Relaxed structures from a DFT study of Ge on P's site at the antiphase boundary on (110) in GaP (F-43m); after sliding sideways from the ideal structure

They can include metastable forms, forms that only their symmetry keeps from distorting, and reference structures, such as a clean host or a free molecule. Many lattices were held, and may come from another functional. Learned potentials proposed many of the starting structures, and made any amorphous part.

A periodic cell with the fault and a point defect at one site (108 Ga, 1 Ge and 107 P atoms, charge -1), relaxed in r2SCAN:
216
Lattice="0 10.9329 0 -11.5961 0 0 0 0 34.8195" pbc="T T T"
P -7.733 4.307 0.938
P -3.866 4.297 0.934
P 0 4.307 0.937
P -7.732 9.777 0.938
P -3.867 9.785 0.937
P -0.002 9.777 0.938
Ga -9.665 2.934 0.953
Ga -5.803 2.938 0.966
Ga -1.929 2.938 0.966
Ga -9.665 8.411 0.964
Ga -5.795 8.417 0.958
Ga -1.938 8.417 0.958
Ga -11.587 0.209 2.875
Ga -7.742 0.209 2.876
Ga -3.866 0.211 2.876
P -9.664 1.589 2.888
P -5.802 1.573 2.906
P -1.93 1.574 2.906
Ga -7.722 5.689 2.862
Ga -3.866 5.664 2.86
Ga -0.011 5.688 2.861
P -9.665 7.044 2.898
P -5.785 7.042 2.885
P -1.948 7.042 2.885
Ga -5.809 2.962 4.85
Ga -1.923 2.962 4.85
P -7.728 4.337 4.766
P -3.866 4.312 4.782
P -0.004 4.337 4.766
Ga -9.664 8.43 4.844
Ga -5.795 8.414 4.834
Ga -1.936 8.414 4.834
P -7.715 9.763 4.779
P -3.866 9.78 4.791
P -0.017 9.763 4.779
Ga -9.664 2.967 4.852
Ge -9.663 1.476 6.738
Ga -7.717 0.082 6.789
Ga -3.865 0.1 6.803
Ga -0.013 0.082 6.789
P -5.786 1.495 6.757
P -1.944 1.496 6.757
Ga -11.593 5.542 6.8
Ga -7.734 5.542 6.8
Ga -3.865 5.547 6.798
P -9.663 6.969 6.759
P -5.797 6.962 6.763
P -1.933 6.962 6.763
Ga -3.865 3.995 8.642
Ga -7.703 9.466 8.619
Ga -3.865 9.468 8.638
Ga -0.027 9.466 8.619
P -5.803 2.589 8.678
P -1.926 2.59 8.678
Ga -11.576 4.008 8.664
Ga -7.749 4.009 8.665
P -5.784 8.037 8.697
P -1.945 8.037 8.697
P -9.663 8.066 8.679
P -9.662 2.629 8.765
Ga -5.804 1.134 10.589
Ga -1.925 1.134 10.589
Ga -9.663 1.165 10.615
Ga -9.663 6.612 10.592
Ga -5.784 6.599 10.612
Ga -1.945 6.599 10.612
P -11.588 10.712 10.646
P -7.737 10.712 10.646
P -3.865 5.227 10.666
P -7.721 5.262 10.671
P -0.009 5.262 10.67
P -3.864 10.714 10.654
P -5.802 2.517 12.539
P -1.927 2.517 12.539
P -9.663 7.994 12.539
P -5.793 7.997 12.545
P -1.936 7.997 12.545
P -9.663 2.522 12.573
Ga -11.593 3.892 12.577
Ga -7.732 3.891 12.577
Ga -3.865 3.875 12.58
Ga -7.73 9.363 12.565
Ga -3.865 9.365 12.577
Ga 0.001 9.363 12.565
Ga -9.663 1.159 14.499
Ga -5.801 1.158 14.48
Ga -1.928 1.158 14.48
P -7.729 5.261 14.506
P -3.865 5.257 14.502
P -0.001 5.261 14.506
Ga -9.663 6.627 14.476
Ga -5.796 6.626 14.48
Ga -1.934 6.627 14.48
P -11.594 10.723 14.504
P -7.731 10.723 14.504
P -3.865 10.73 14.506
P -9.663 2.527 16.442
P -5.799 2.525 16.428
P -1.931 2.526 16.428
Ga -7.73 3.895 16.425
Ga -3.865 3.893 16.423
Ga 0 3.895 16.425
P -9.663 7.99 16.428
P -5.796 7.991 16.43
P -1.934 7.991 16.43
Ga -7.73 9.358 16.422
Ga -3.865 9.361 16.423
Ga 0 9.358 16.422
Ga -9.663 1.16 18.373
Ga -5.799 1.16 18.365
Ga -1.932 1.161 18.365
P -7.73 5.261 18.355
P -3.865 5.259 18.353
P 0 5.261 18.355
Ga -9.663 6.627 18.365
Ga -5.797 6.626 18.366
Ga -1.934 6.627 18.367
P -7.731 10.726 18.353
P -3.865 10.727 18.353
P 0 10.726 18.352
P -9.664 2.526 20.32
P -5.799 2.525 20.315
P -1.933 2.526 20.315
Ga -7.731 3.893 20.273
Ga -3.866 3.892 20.272
Ga -0.001 3.894 20.273
P -9.664 7.993 20.314
P -5.798 7.992 20.315
P -1.934 7.993 20.315
Ga -7.731 9.359 20.272
Ga -3.866 9.36 20.272
Ga -0.001 9.36 20.271
Ga -5.799 1.143 22.248
Ga -1.933 1.143 22.248
P -7.731 5.249 22.197
P -3.866 5.248 22.197
P -0.001 5.25 22.197
Ga -9.664 6.61 22.248
Ga -5.798 6.609 22.248
Ga -1.934 6.609 22.248
P -7.731 10.715 22.197
P -3.866 10.716 22.197
P -0.001 10.715 22.197
Ga -9.664 1.142 22.251
P -9.665 2.593 24.169
P -5.799 2.593 24.168
P -1.934 2.593 24.168
Ga -7.732 4.012 24.208
Ga -3.866 4.012 24.208
Ga -0.001 4.012 24.208
P -9.665 8.059 24.168
P -5.799 8.059 24.168
P -1.934 8.059 24.168
Ga -7.732 9.478 24.208
Ga -3.866 9.479 24.208
Ga -0.001 9.478 24.208
Ga -7.732 0.088 26.054
Ga -3.867 0.089 26.055
Ga -0.001 0.088 26.055
P -9.665 1.508 26.093
P -5.8 1.507 26.093
P -1.934 1.508 26.093
Ga -7.732 5.555 26.055
Ga -3.867 5.555 26.055
Ga -0.001 5.555 26.055
P -9.665 6.974 26.093
P -5.799 6.974 26.093
P -1.934 6.974 26.093
Ga -9.665 2.958 28.012
Ga -5.8 2.957 28.015
Ga -1.934 2.958 28.015
Ga -9.665 8.425 28.014
Ga -5.799 8.424 28.014
Ga -1.934 8.424 28.014
P -7.732 4.318 28.065
P -3.867 4.317 28.065
P -0.002 4.319 28.065
P -7.732 9.784 28.064
P -3.867 9.785 28.065
P -0.002 9.785 28.065
P -9.665 1.574 29.942
P -5.8 1.575 29.947
P -1.934 1.575 29.948
P -9.665 7.041 29.946
P -5.799 7.041 29.946
P -1.935 7.041 29.946
Ga -7.732 0.207 29.99
Ga -3.867 0.208 29.991
Ga -0.002 0.207 29.991
Ga -7.732 5.675 29.99
Ga -3.867 5.673 29.99
Ga -0.002 5.675 29.99
Ga -9.665 2.941 31.89
Ga -5.801 2.942 31.897
Ga -1.933 2.942 31.898
P -7.733 4.309 31.907
P -3.867 4.307 31.909
P -0.001 4.309 31.907
Ga -9.665 8.406 31.898
Ga -5.799 8.407 31.896
Ga -1.935 8.407 31.896
P -7.732 9.772 31.908
P -3.867 9.775 31.909
P -0.002 9.772 31.908
Ga -7.734 0.206 33.838
Ga -3.867 0.214 33.837
Ga 0 0.207 33.838
P -9.665 1.576 33.82
P -5.802 1.576 33.832
P -1.932 1.576 33.832
Ga -7.731 5.673 33.841
Ga -3.867 5.672 33.841
Ga -0.002 5.674 33.84
P -9.665 7.042 33.834
P -5.798 7.043 33.832
P -1.936 7.043 33.833

A periodic cell with the fault and a point defect at one site (108 Ga, 1 Ge and 107 P atoms, charge -1), relaxed in r2SCAN:
216
Lattice="0 10.9329 0 -11.5961 0 0 0 0 34.8195" pbc="T T T"
P -7.733 4.306 0.945
P -3.861 4.306 0.945
P 0.001 4.316 0.916
P -7.717 9.772 0.924
P -3.878 9.772 0.924
P 0.001 9.774 0.937
Ga -9.671 2.941 0.972
Ga -5.797 2.945 0.97
Ga -1.924 2.941 0.972
Ga -9.653 8.419 0.957
Ga -5.797 8.396 0.956
Ga -1.941 8.419 0.958
Ga -7.728 0.198 2.855
Ga -3.868 0.198 2.855
Ga 0 0.214 2.865
P -9.647 1.557 2.899
P -5.798 1.57 2.904
P -1.949 1.556 2.899
Ga -7.741 5.677 2.876
Ga -3.855 5.677 2.876
Ga 0.001 5.677 2.859
P -5.798 7.035 2.902
P -9.661 7.058 2.883
P -1.934 7.058 2.883
Ga -9.668 2.951 4.846
Ga -5.798 2.973 4.837
Ga -1.929 2.951 4.846
P -7.724 4.303 4.785
P -3.872 4.304 4.785
Ge 0 4.322 4.794
Ga -9.665 8.415 4.841
Ga -5.798 8.42 4.841
Ga -1.932 8.416 4.841
P -7.729 9.779 4.786
P -3.867 9.778 4.786
P 0 9.78 4.785
Ga -7.72 0.073 6.807
Ga -3.878 0.073 6.807
Ga -0.001 0.089 6.796
P -9.644 1.479 6.767
P -5.799 1.503 6.757
P -1.954 1.478 6.767
Ga -7.743 5.553 6.787
Ga -3.854 5.553 6.787
Ga -0.001 5.58 6.803
P -9.668 6.984 6.785
P -5.799 6.961 6.764
P -1.93 6.984 6.785
Ga -7.739 4.004 8.633
Ga -3.86 4.005 8.633
Ga -0.001 4.034 8.638
Ga -0.001 9.477 8.643
P -9.669 2.587 8.679
P -5.799 2.592 8.682
P -1.929 2.587 8.679
P -5.799 8.038 8.696
P -9.651 8.076 8.703
P -1.947 8.076 8.702
Ga -7.715 9.471 8.655
Ga -3.883 9.471 8.655
Ga -9.666 1.146 10.594
Ga -5.799 1.148 10.601
Ga -1.933 1.146 10.594
Ga -9.667 6.606 10.599
Ga -5.8 6.589 10.602
Ga -1.932 6.606 10.599
P -7.737 5.239 10.657
P -3.862 5.239 10.657
P -0.002 5.243 10.676
P -7.729 10.721 10.664
P -3.87 10.721 10.664
P -0.002 10.718 10.66
P -9.667 2.522 12.545
P -5.8 2.528 12.545
P -1.933 2.522 12.546
P -9.665 7.991 12.544
P -5.8 7.987 12.539
P -1.935 7.991 12.544
Ga -7.736 3.89 12.577
Ga -3.864 3.89 12.577
Ga -0.002 3.893 12.589
Ga -7.731 9.357 12.575
Ga -3.868 9.358 12.575
Ga -0.002 9.358 12.574
Ga -9.665 1.157 14.482
Ga -5.8 1.159 14.481
Ga -1.935 1.157 14.482
P -7.733 5.26 14.504
P -3.866 5.26 14.504
P -0.002 5.261 14.515
Ga -9.665 6.627 14.484
Ga -5.8 6.625 14.481
Ga -1.934 6.627 14.484
P -7.732 10.724 14.505
P -3.868 10.724 14.505
P -0.002 10.724 14.505
P -9.665 2.525 16.429
P -5.8 2.525 16.428
P -1.934 2.525 16.429
Ga -7.733 3.894 16.424
Ga -3.867 3.894 16.424
Ga -0.002 3.894 16.431
P -9.665 7.992 16.431
P -5.8 7.991 16.428
P -1.935 7.993 16.431
Ga -7.732 9.36 16.426
Ga -3.868 9.36 16.426
Ga -0.002 9.36 16.426
Ga -9.664 1.161 18.368
Ga -5.799 1.161 18.367
Ga -1.935 1.161 18.368
P -7.732 5.26 18.353
P -3.867 5.26 18.353
P -0.001 5.261 18.357
Ga -9.664 6.627 18.368
Ga -5.799 6.626 18.367
Ga -1.934 6.627 18.368
P -7.732 10.727 18.353
P -3.867 10.727 18.353
P -0.001 10.728 18.353
P -9.664 2.527 20.315
P -5.799 2.527 20.315
P -1.934 2.527 20.315
Ga -7.732 3.894 20.274
Ga -3.866 3.894 20.274
Ga -0.001 3.894 20.275
P -9.664 7.994 20.315
P -5.799 7.992 20.314
P -1.934 7.994 20.315
Ga -7.731 9.36 20.273
Ga -3.867 9.36 20.274
Ga -0.001 9.361 20.274
Ga -9.664 1.143 22.25
Ga -5.799 1.144 22.25
Ga -1.934 1.144 22.25
P -7.732 5.25 22.196
P -3.866 5.25 22.196
P -0.001 5.251 22.196
Ga -9.664 6.611 22.25
Ga -5.799 6.61 22.25
Ga -1.934 6.611 22.25
P -7.731 10.716 22.196
P -3.866 10.716 22.196
P -0.001 10.717 22.197
P -9.664 2.594 24.168
P -5.798 2.594 24.168
P -1.933 2.594 24.168
Ga -7.732 4.013 24.209
Ga -3.865 4.013 24.209
Ga 0 4.013 24.207
P -9.664 8.061 24.168
P -5.798 8.06 24.168
P -1.933 8.061 24.168
Ga -7.731 9.48 24.209
Ga -3.866 9.48 24.209
Ga 0 9.48 24.209
Ga -7.73 0.09 26.055
Ga -3.866 0.09 26.055
Ga 0 0.09 26.056
P -9.663 1.508 26.092
P -5.798 1.509 26.093
P -1.933 1.508 26.092
Ga -7.731 5.555 26.056
Ga -3.865 5.556 26.056
Ga 0 5.557 26.051
P -9.664 6.975 26.092
P -5.798 6.974 26.093
P -1.933 6.975 26.092
Ga -9.664 2.958 28.015
Ga -5.798 2.959 28.016
Ga -1.932 2.958 28.015
Ga -9.663 8.426 28.015
Ga -5.798 8.424 28.016
Ga -1.933 8.426 28.015
P -7.731 4.319 28.065
P -3.865 4.319 28.065
P 0 4.319 28.058
P -7.73 9.785 28.064
P -3.866 9.785 28.064
P 0 9.786 28.065
P -9.662 1.573 29.945
P -5.798 1.576 29.947
P -1.933 1.574 29.945
P -9.663 7.043 29.945
P -5.798 7.041 29.947
P -1.932 7.044 29.945
Ga -7.729 0.207 29.991
Ga -3.866 0.207 29.991
Ga 0 0.207 29.993
Ga -7.732 5.675 29.992
Ga -3.864 5.676 29.992
Ga 0 5.676 29.982
Ga -9.664 2.939 31.897
Ga -5.797 2.946 31.896
Ga -1.931 2.94 31.897
P -7.732 4.307 31.908
P -3.862 4.308 31.908
P 0.001 4.306 31.891
Ga -9.662 8.407 31.899
Ga -5.797 8.406 31.9
Ga -1.933 8.408 31.899
P -7.729 9.774 31.908
P -3.866 9.774 31.908
P 0.001 9.774 31.91
Ga -7.726 0.216 33.835
Ga -3.868 0.216 33.835
Ga 0.001 0.211 33.842
P -9.662 1.578 33.834
P -5.797 1.586 33.831
P -1.933 1.578 33.834
Ga -7.734 5.67 33.843
Ga -3.86 5.67 33.843
Ga 0.001 5.667 33.823
P -9.664 7.042 33.831
P -5.797 7.032 33.829
P -1.931 7.042 33.831

A periodic cell with the fault and a point defect at one site (108 Ga, 1 Ge and 107 P atoms, charge -1), relaxed in r2SCAN:
216
Lattice="0 10.9329 0 -11.5961 0 0 0 0 34.8195" pbc="T T T"
P -7.728 4.326 0.922
P -3.865 4.301 0.939
P -0.002 4.326 0.922
Ga -5.792 8.399 0.947
Ga -1.938 8.399 0.947
P -7.713 9.753 0.936
P -3.865 9.773 0.943
P -0.018 9.753 0.936
Ga -9.663 2.947 0.966
Ga -5.808 2.945 0.971
Ga -1.922 2.945 0.971
Ga -9.663 8.415 0.96
Ga -7.729 0.199 2.864
Ga -3.865 0.223 2.866
Ga 0 0.199 2.863
Ge -9.663 1.566 2.909
P -5.79 1.563 2.903
P -1.939 1.563 2.903
Ga -7.729 5.673 2.862
Ga -3.865 5.673 2.863
Ga -0.001 5.673 2.861
P -9.663 7.041 2.902
P -5.794 7.04 2.901
P -1.936 7.04 2.901
Ga -9.664 2.968 4.837
Ga -5.808 2.961 4.827
Ga -1.922 2.961 4.827
P -7.726 4.339 4.803
P -3.865 4.313 4.787
P -0.004 4.34 4.803
Ga -9.663 8.431 4.837
P -7.711 9.761 4.79
P -3.865 9.778 4.785
P -0.019 9.761 4.79
Ga -5.793 8.411 4.851
Ga -1.937 8.411 4.851
Ga -11.584 0.094 6.782
Ga -7.743 0.094 6.782
Ga -3.865 0.09 6.788
P -9.664 1.532 6.773
P -5.801 1.504 6.755
P -1.93 1.504 6.755
Ga -3.865 5.54 6.802
Ga -7.723 5.564 6.801
Ga -0.007 5.564 6.801
P -9.663 6.973 6.765
P -5.787 6.966 6.78
P -1.944 6.966 6.78
Ga -11.591 4.008 8.641
Ga -7.737 4.008 8.642
Ga -3.865 3.996 8.642
Ga -11.594 9.485 8.634
Ga -7.733 9.485 8.634
Ga -3.866 9.486 8.643
P -9.664 2.585 8.712
P -5.803 2.586 8.684
P -1.928 2.586 8.684
P -9.664 8.062 8.687
P -5.795 8.067 8.693
P -1.936 8.067 8.693
Ga -9.664 1.14 10.615
Ga -5.802 1.139 10.598
Ga -1.93 1.139 10.599
Ga -9.664 6.608 10.597
Ga -5.797 6.609 10.6
Ga -1.934 6.609 10.6
P -7.73 5.248 10.66
P -3.866 5.245 10.655
P -0.002 5.249 10.66
P -7.732 10.711 10.662
P -3.866 10.718 10.662
P 0 10.711 10.662
P -5.8 2.524 12.541
P -1.933 2.524 12.541
P -9.664 7.989 12.543
P -5.798 7.989 12.544
P -1.935 7.989 12.545
P -9.664 2.525 12.552
Ga -7.731 3.893 12.577
Ga -3.866 3.891 12.574
Ga -0.001 3.893 12.578
Ga -7.731 9.355 12.577
Ga -3.866 9.358 12.577
Ga -0.001 9.355 12.577
Ga -9.664 1.159 14.488
Ga -5.8 1.159 14.481
Ga -1.933 1.159 14.481
P -7.731 5.259 14.506
P -3.866 5.257 14.504
P -0.001 5.259 14.506
Ga -9.664 6.625 14.483
Ga -5.798 6.624 14.484
Ga -1.935 6.624 14.484
P -7.732 10.724 14.504
P -3.866 10.726 14.504
P -0.001 10.725 14.504
P -9.665 2.524 16.432
P -5.8 2.523 16.428
P -1.934 2.523 16.428
Ga -7.732 3.892 16.426
Ga -3.867 3.891 16.425
Ga -0.001 3.892 16.426
P -9.665 7.991 16.428
P -5.799 7.991 16.429
P -1.934 7.991 16.429
Ga -7.732 9.359 16.426
Ga -3.867 9.359 16.426
Ga -0.002 9.359 16.426
Ga -9.665 1.159 18.37
Ga -5.8 1.158 18.368
Ga -1.934 1.159 18.368
P -7.732 5.259 18.353
P -3.867 5.258 18.352
P -0.001 5.26 18.353
Ga -9.665 6.626 18.368
Ga -5.799 6.625 18.368
Ga -1.935 6.625 18.368
P -7.732 10.725 18.353
P -3.867 10.726 18.353
P -0.001 10.725 18.353
P -9.665 2.525 20.314
P -5.8 2.524 20.314
P -1.934 2.525 20.314
Ga -7.732 3.892 20.274
Ga -3.867 3.891 20.274
Ga -0.001 3.892 20.274
P -9.665 7.991 20.314
P -5.799 7.99 20.314
P -1.934 7.991 20.314
Ga -7.732 9.358 20.274
Ga -3.867 9.358 20.274
Ga -0.002 9.358 20.274
Ga -9.664 1.141 22.249
P -7.732 5.248 22.196
P -3.867 5.247 22.196
P -0.001 5.248 22.196
P -7.732 10.714 22.196
P -3.867 10.714 22.196
P -0.001 10.714 22.196
Ga -5.799 1.141 22.251
Ga -1.934 1.142 22.25
Ga -9.664 6.608 22.251
Ga -5.799 6.608 22.251
Ga -1.934 6.608 22.25
P -9.664 2.592 24.164
P -5.799 2.592 24.168
P -1.933 2.592 24.168
Ga -7.732 4.011 24.209
Ga -3.866 4.01 24.21
Ga -0.001 4.011 24.209
P -9.664 8.059 24.167
P -5.799 8.059 24.167
P -1.934 8.059 24.167
Ga -7.732 9.478 24.21
Ga -3.866 9.478 24.21
Ga -0.001 9.478 24.21
Ga -7.732 0.087 26.057
Ga -3.866 0.088 26.057
Ga -0.001 0.087 26.057
P -9.664 1.507 26.088
P -5.799 1.506 26.093
P -1.933 1.507 26.093
Ga -7.731 5.555 26.056
Ga -3.866 5.553 26.057
Ga -0.001 5.555 26.056
P -9.664 6.973 26.092
P -5.798 6.973 26.091
P -1.934 6.973 26.091
Ga -9.664 2.958 28.009
Ga -5.8 2.958 28.017
Ga -1.931 2.958 28.017
Ga -9.664 8.422 28.018
Ga -5.797 8.423 28.015
Ga -1.933 8.423 28.016
P -7.731 4.319 28.064
P -3.866 4.317 28.065
P 0 4.319 28.064
P -7.731 9.782 28.064
P -3.865 9.784 28.065
P 0 9.782 28.064
P -9.663 1.573 29.932
P -5.801 1.574 29.945
P -1.93 1.575 29.946
P -9.663 7.041 29.949
P -5.797 7.041 29.946
P -1.934 7.041 29.946
Ga -11.595 0.206 29.992
Ga -7.732 0.206 29.991
Ga -3.865 0.213 29.99
Ga -7.73 5.674 29.994
Ga -3.865 5.672 29.994
Ga 0 5.674 29.994
Ga -9.663 2.933 31.887
Ga -5.802 2.937 31.901
Ga -1.927 2.937 31.901
P -11.594 4.307 31.908
P -7.732 4.306 31.907
P -3.865 4.295 31.904
Ga -9.663 8.411 31.901
Ga -5.794 8.416 31.893
Ga -1.936 8.416 31.893
P -7.73 9.776 31.911
P -3.865 9.785 31.907
P 0 9.777 31.91
Ga -11.587 0.208 33.85
Ga -7.739 0.208 33.85
Ga -3.865 0.213 33.846
P -9.663 1.587 33.818
P -5.801 1.575 33.84
P -1.928 1.575 33.839
Ga -7.72 5.686 33.834
Ga -3.865 5.662 33.832
Ga -0.01 5.686 33.834
P -9.663 7.043 33.831
P -5.783 7.041 33.816
P -1.947 7.04 33.816

A periodic cell with the fault and a point defect at one site (108 Ga, 1 Ge and 107 P atoms, charge -1), relaxed in r2SCAN:
216
Lattice="0 10.9329 0 -11.5961 0 0 0 0 34.8195" pbc="T T T"
P -7.724 4.295 0.941
P -3.871 4.295 0.941
Ge 0.001 4.304 0.939
P -7.728 9.771 0.942
P -3.867 9.771 0.941
P 0.001 9.773 0.942
Ga -9.666 2.936 0.96
Ga -1.929 2.936 0.96
Ga -5.797 2.958 0.958
Ga -9.663 8.403 0.958
Ga -5.798 8.405 0.958
Ga -1.931 8.403 0.958
Ga -7.725 0.197 2.875
Ga -3.87 0.197 2.875
Ga 0.001 0.214 2.863
P -9.645 1.553 2.911
P -5.798 1.572 2.902
P -1.95 1.553 2.911
Ga -7.74 5.677 2.852
Ga -3.855 5.677 2.852
Ga 0.001 5.682 2.862
P -5.798 7.034 2.904
P -9.66 7.059 2.923
P -1.935 7.058 2.923
Ga -9.673 2.959 4.825
Ga -5.798 2.962 4.829
Ga -1.923 2.959 4.825
P -7.734 4.317 4.782
P -3.861 4.317 4.782
P 0 4.332 4.808
Ga -9.653 8.435 4.841
Ga -5.798 8.408 4.844
Ga -1.943 8.435 4.841
P -7.715 9.78 4.805
P -3.88 9.78 4.805
P 0 9.783 4.79
Ga -7.727 0.096 6.8
Ga -3.869 0.096 6.8
Ga 0 0.091 6.792
P -9.663 1.509 6.76
P -5.798 1.515 6.765
P -1.933 1.509 6.76
Ga -7.737 5.549 6.791
Ga -3.859 5.549 6.791
Ga 0 5.551 6.812
P -9.665 6.974 6.765
P -5.798 6.958 6.767
P -1.931 6.974 6.765
Ga -7.735 4.01 8.642
Ga -3.861 4.01 8.642
Ga -7.73 9.478 8.642
Ga -3.866 9.478 8.642
Ga 0 9.479 8.639
P -9.665 2.59 8.689
P -5.798 2.598 8.69
P -1.931 2.59 8.689
Ga 0 4.013 8.655
P -9.662 8.06 8.689
P -5.798 8.056 8.685
P -1.934 8.06 8.689
Ga -9.664 1.14 10.6
Ga -5.798 1.142 10.6
Ga -1.933 1.14 10.6
Ga -9.664 6.609 10.602
Ga -5.798 6.607 10.6
Ga -1.933 6.609 10.602
P -7.732 5.248 10.659
P -3.865 5.248 10.659
P 0 5.249 10.67
P -7.73 10.713 10.66
P -3.867 10.713 10.66
P 0 10.713 10.659
P -9.664 2.524 12.542
P -5.798 2.525 12.542
P -1.933 2.524 12.542
P -9.664 7.992 12.543
P -5.798 7.99 12.542
P -1.933 7.992 12.543
Ga -7.731 3.892 12.577
Ga -3.865 3.892 12.577
Ga 0 3.892 12.584
Ga -7.73 9.358 12.579
Ga -3.867 9.358 12.578
Ga 0 9.359 12.578
Ga -9.663 1.16 14.484
Ga -5.798 1.16 14.484
Ga -1.934 1.16 14.484
P -7.731 5.259 14.503
P -3.866 5.259 14.503
P 0 5.26 14.508
Ga -9.664 6.626 14.484
Ga -5.799 6.625 14.483
Ga -1.933 6.626 14.484
P -7.731 10.726 14.504
P -3.866 10.726 14.504
P 0 10.727 14.504
P -9.664 2.525 16.428
P -5.799 2.525 16.428
P -1.933 2.525 16.428
Ga -7.731 3.894 16.426
Ga -3.866 3.894 16.426
Ga 0 3.893 16.428
P -9.664 7.992 16.428
P -5.799 7.991 16.427
P -1.933 7.992 16.428
Ga -7.731 9.36 16.426
Ga -3.866 9.36 16.426
Ga 0 9.36 16.426
Ga -9.663 1.16 18.369
Ga -5.799 1.16 18.369
Ga -1.934 1.16 18.369
P -7.731 5.26 18.352
P -3.866 5.26 18.352
P 0 5.261 18.351
Ga -9.664 6.627 18.369
Ga -5.799 6.626 18.369
Ga -1.933 6.627 18.369
P -7.731 10.726 18.352
P -3.866 10.726 18.352
P 0 10.727 18.352
P -9.664 2.525 20.313
P -5.798 2.525 20.313
P -1.933 2.525 20.313
Ga -7.731 3.892 20.274
Ga -3.866 3.892 20.274
Ga 0 3.892 20.272
P -9.664 7.992 20.313
P -5.798 7.991 20.313
P -1.933 7.992 20.313
Ga -7.731 9.359 20.274
Ga -3.866 9.359 20.274
Ga 0 9.36 20.275
P -7.731 5.247 22.196
P -3.865 5.247 22.195
P 0 5.248 22.191
P -7.731 10.715 22.195
P -3.866 10.715 22.195
P 0 10.715 22.195
Ga -9.663 1.142 22.251
Ga -5.798 1.142 22.251
Ga -1.933 1.142 22.251
Ga -9.663 6.608 22.25
Ga -5.798 6.607 22.252
Ga -1.933 6.608 22.25
P -9.664 2.591 24.167
P -5.798 2.592 24.167
P -1.933 2.591 24.167
Ga -7.731 4.011 24.211
Ga -3.865 4.011 24.211
Ga 0 4.012 24.204
P -9.663 8.059 24.165
P -5.798 8.057 24.167
P -1.933 8.06 24.165
Ga -7.73 9.478 24.209
Ga -3.866 9.478 24.209
Ga 0 9.478 24.21
Ga 0 5.557 26.046
Ga -7.73 0.087 26.057
Ga -3.866 0.087 26.057
Ga 0 0.086 26.059
P -9.663 1.504 26.091
P -5.798 1.507 26.092
P -1.933 1.504 26.091
Ga -7.732 5.555 26.058
Ga -3.864 5.555 26.058
P -9.664 6.975 26.09
P -5.798 6.972 26.092
P -1.933 6.975 26.09
Ga -9.665 2.954 28.017
Ga -5.798 2.962 28.016
Ga -1.931 2.955 28.016
P 0 4.316 28.047
Ga -9.663 8.423 28.018
Ga -5.798 8.422 28.019
Ga -1.933 8.423 28.019
P -7.734 4.316 28.064
P -3.862 4.316 28.063
P -7.729 9.784 28.064
P -3.866 9.784 28.064
P 0 9.784 28.067
P -9.663 1.576 29.948
P -5.798 1.584 29.945
P -1.933 1.576 29.948
P -9.664 7.04 29.944
P -5.798 7.028 29.941
P -1.931 7.04 29.944
Ga -7.727 0.215 29.988
Ga -3.869 0.215 29.988
Ga 0 0.21 29.995
Ga -7.735 5.669 29.995
Ga -3.86 5.669 29.995
Ga 0 5.666 29.977
Ga -9.671 2.941 31.909
Ga -5.798 2.945 31.905
Ga -1.924 2.941 31.908
P -7.734 4.306 31.915
P -3.861 4.306 31.915
P 0 4.317 31.888
Ga -9.653 8.419 31.893
Ga -5.798 8.395 31.89
Ga -1.942 8.419 31.893
P -7.716 9.772 31.893
P -3.879 9.771 31.893
P 0.001 9.773 31.908
Ga -7.726 0.198 33.826
Ga -3.87 0.198 33.826
Ga 0.001 0.214 33.838
P -9.645 1.555 33.831
P -5.798 1.572 33.838
P -1.95 1.555 33.831
Ga -7.74 5.677 33.848
Ga -3.855 5.677 33.848
Ga 0.001 5.679 33.834
P -5.797 7.036 33.834
P -9.66 7.06 33.816
P -1.934 7.059 33.816
